Relaxed crystal structures

CrNbF6 (P4/mmm), relaxed in r2SCAN+U:
{"group": "P4/mmm", "cell": {"a": 4.013, "c": 7.926}, "sites": [["Nb", "1a", 0, 0, 0], ["Cr", "1b", 0, 0, 0.5], ["F", "2f", 0, 0.5, 0], ["F", "2e", 0, 0.5, 0.5], ["F", "2g", 0, 0, 0.2546]]}

Au2CrF7 (C2/m), relaxed in r2SCAN+U:
{"group": "C2/m", "cell": {"a": 6.973, "b": 13.02, "c": 3.819, "beta": 109.61}, "sites": [["Cr", "2a", 0, 0, 0], ["Au", "4e", 0.25, 0.25, 0], ["F", "2c", 0, 0, 0.5], ["F", "4h", 0, 0.2431, 0.5], ["F", "8j", 0.2116, 0.1005, 0.1384]]}

CrTcF6 (P4/m), relaxed in r2SCAN+U:
{"group": "P4/m", "cell": {"a": 5.363, "c": 3.901}, "sites": [["Tc", "1a", 0, 0, 0], ["Cr", "1c", 0.5, 0.5, 0], ["F", "1b", 0, 0, 0.5], ["F", "1d", 0.5, 0.5, 0.5], ["F", "4j", 0.3265, 0.1863, 0]]}

CrTiF6 (P4/mmm), relaxed in r2SCAN+U:
{"group": "P4/mmm", "cell": {"a": 3.898, "c": 7.698}, "sites": [["Ti", "1a", 0, 0, 0], ["Cr", "1b", 0, 0, 0.5], ["F", "2f", 0, 0.5, 0], ["F", "2e", 0, 0.5, 0.5], ["F", "2g", 0, 0, 0.2497]]}

PdCrF6 (P-1), relaxed in r2SCAN:
{"group": "P-1", "cell": {"a": 5.37, "b": 5.457, "c": 5.305, "alpha": 55.05, "beta": 54.78, "gamma": 53.67}, "sites": [["Pd", "1a", 0, 0, 0], ["Cr", "1h", 0.5, 0.5, 0.5], ["F", "2i", 0.7353, 0.1133, 0.4058], ["F", "2i", 0.4101, 0.7456, 0.1051], ["F", "2i", 0.1144, 0.4282, 0.7264]]}
